Relaxed structures from a DFT study of the reaction SiH3* + H* → SiH2* + H2(g) (elimination from an adsorbed fragment; the group's H leaves with the other site's H, and its Si atom bonds to that site) at two neighbouring atoms of a step's edge (C-SiH3 and C-H) on otherwise H-covered 4H-SiC(0001) with bilayer steps

They can include metastable forms and reference structures, such as a clean host or a free molecule. Learned potentials proposed many of the starting structures, and made any amorphous part.

A slab (C80H64Si81), relaxed in r2SCAN+rVV10 with the first 96 atoms held:
225
Lattice="12.2996 0 0 0 21.3035 0 0 0 22.5" pbc="T T F"
H 0 1.775 6
H 3.075 1.775 6
H 6.15 1.775 6
H 9.225 1.775 6
H 1.537 4.438 6
H 4.612 4.438 6
H 7.687 4.438 6
H 10.762 4.438 6
H 0 7.101 6
H 3.075 7.101 6
H 6.15 7.101 6
H 9.225 7.101 6
H 1.537 9.764 6
H 4.612 9.764 6
H 7.687 9.764 6
H 10.762 9.764 6
H 0 12.427 6
H 3.075 12.427 6
H 6.15 12.427 6
H 9.225 12.427 6
H 1.537 15.09 6
H 4.612 15.09 6
H 7.687 15.09 6
H 10.762 15.09 6
H 0 17.753 6
H 3.075 17.753 6
H 6.15 17.753 6
H 9.225 17.753 6
H 1.537 20.416 6
H 4.612 20.416 6
H 7.687 20.416 6
H 10.762 20.416 6
C 0 1.775 7.08
C 3.075 1.775 7.08
C 6.15 1.775 7.08
C 9.225 1.775 7.08
C 1.537 4.438 7.08
C 4.612 4.438 7.08
C 7.687 4.438 7.08
C 10.762 4.438 7.08
C 0 7.101 7.08
C 3.075 7.101 7.08
C 6.15 7.101 7.08
C 9.225 7.101 7.08
C 1.537 9.764 7.08
C 4.612 9.764 7.08
C 7.687 9.764 7.08
C 10.762 9.764 7.08
C 0 12.427 7.08
C 3.075 12.427 7.08
C 6.15 12.427 7.08
C 9.225 12.427 7.08
C 1.537 15.09 7.08
C 4.612 15.09 7.08
C 7.687 15.09 7.08
C 10.762 15.09 7.08
C 0 17.753 7.08
C 3.075 17.753 7.08
C 6.15 17.753 7.08
C 9.225 17.753 7.08
C 1.537 20.416 7.08
C 4.612 20.416 7.08
C 7.687 20.416 7.08
C 10.762 20.416 7.08
Si 0 0 7.707
Si 3.075 0 7.707
Si 6.15 0 7.707
Si 9.225 0 7.707
Si 1.537 2.663 7.707
Si 4.612 2.663 7.707
Si 7.687 2.663 7.707
Si 10.762 2.663 7.707
Si 0 5.326 7.707
Si 3.075 5.326 7.707
Si 6.15 5.326 7.707
Si 9.225 5.326 7.707
Si 1.537 7.989 7.707
Si 4.612 7.989 7.707
Si 7.687 7.989 7.707
Si 10.762 7.989 7.707
Si 0 10.652 7.707
Si 3.075 10.652 7.707
Si 6.15 10.652 7.707
Si 9.225 10.652 7.707
Si 1.537 13.315 7.707
Si 4.612 13.315 7.707
Si 7.687 13.315 7.707
Si 10.762 13.315 7.707
Si 0 15.978 7.707
Si 3.075 15.978 7.707
Si 6.15 15.978 7.707
Si 9.225 15.978 7.707
Si 1.537 18.641 7.707
Si 4.612 18.641 7.707
Si 7.687 18.641 7.707
Si 10.762 18.641 7.707
C 0 0.01 9.545
C 3.072 0.002 9.546
C 6.15 0 9.545
C 9.228 0.002 9.546
C 4.61 2.637 9.575
C 7.69 2.637 9.574
C 1.538 2.655 9.58
C 10.761 2.655 9.58
C 0 5.304 9.603
C 3.078 5.305 9.606
C 6.15 5.264 9.573
C 9.221 5.305 9.606
C 1.541 7.974 9.608
C 4.621 7.978 9.612
C 7.679 7.978 9.612
C 10.758 7.973 9.608
C 0 10.642 9.617
C 3.095 10.639 9.633
C 9.205 10.639 9.633
C 6.15 10.662 9.604
C 1.539 13.317 9.597
C 4.6 13.334 9.571
C 7.7 13.334 9.571
C 10.761 13.317 9.597
C 0 15.992 9.6
C 3.073 15.997 9.6
C 6.15 15.996 9.6
C 9.227 15.997 9.6
C 1.536 18.676 9.649
C 4.612 18.675 9.649
C 7.688 18.675 9.649
C 10.764 18.676 9.649
Si 6.15 12.463 10.132
Si 6.15 1.748 10.169
Si 0 1.762 10.173
Si 3.071 1.751 10.171
Si 9.228 1.751 10.171
Si 1.539 4.409 10.233
Si 4.608 4.385 10.219
Si 7.691 4.385 10.219
Si 10.761 4.409 10.233
Si 6.15 7.024 10.181
Si 0 7.076 10.238
Si 3.083 7.08 10.246
Si 9.217 7.081 10.246
Si 0 12.428 10.209
Si 3.082 12.431 10.211
Si 9.218 12.43 10.211
Si 1.538 15.098 10.214
Si 4.611 15.103 10.208
Si 7.689 15.103 10.209
Si 10.762 15.098 10.214
Si 0 17.769 10.245
Si 3.073 17.772 10.245
Si 6.15 17.772 10.244
Si 9.226 17.772 10.245
Si 1.548 9.748 10.257
Si 10.752 9.748 10.257
Si 4.653 9.759 10.302
Si 7.646 9.758 10.302
Si 1.534 20.495 10.257
Si 4.61 20.493 10.255
Si 7.689 20.492 10.255
Si 10.766 20.495 10.257
H 6.152 12.606 11.583
H 0 12.467 11.701
H 3.099 12.483 11.703
H 9.2 12.483 11.702
H 1.537 15.092 11.704
H 4.613 15.079 11.699
H 7.687 15.079 11.699
H 10.762 15.092 11.704
H 0 17.733 11.736
H 3.074 17.737 11.736
H 6.15 17.737 11.736
H 9.225 17.738 11.736
C 0 1.598 12.049
C 3.068 1.574 12.047
C 6.15 1.571 12.045
C 9.232 1.574 12.047
C 6.15 6.803 12.02
C 4.599 4.25 12.104
C 7.701 4.25 12.104
C 1.542 4.312 12.122
C 10.757 4.312 12.122
C 0 7.013 12.127
C 3.101 7.034 12.142
C 9.198 7.035 12.142
C 1.564 9.656 12.14
C 10.735 9.656 12.14
C 4.772 9.67 12.223
C 7.527 9.671 12.222
Si 1.529 0.515 12.346
Si 4.608 0.508 12.345
Si 7.691 0.508 12.345
Si 10.771 0.515 12.346
H 1.541 10.681 12.536
H 10.759 10.682 12.536
Si 3.064 3.345 12.717
Si 6.15 3.341 12.713
Si 9.235 3.345 12.717
Si 0 3.382 12.721
Si 4.598 6.023 12.713
Si 7.702 6.023 12.712
Si 1.547 6.116 12.742
Si 10.752 6.117 12.742
Si 6.15 8.454 12.709
Si 0 8.79 12.762
Si 3.146 8.848 12.8
Si 9.153 8.849 12.8
Si 6.148 10.774 13.121
H 6.143 12.236 13.268
H 1.525 21.198 13.697
H 4.608 21.191 13.696
H 7.691 21.192 13.696
H 10.775 21.197 13.697
H 3.071 3.338 14.207
H 6.15 3.344 14.203
H 9.228 3.338 14.207
H 0 3.364 14.211
H 1.541 6.113 14.233
H 4.66 6.053 14.201
H 7.64 6.053 14.201
H 10.758 6.114 14.234
H 6.149 8.25 14.182
H 0 8.787 14.252
H 3.107 8.815 14.288
H 9.191 8.816 14.289
H 6.15 10.333 14.539
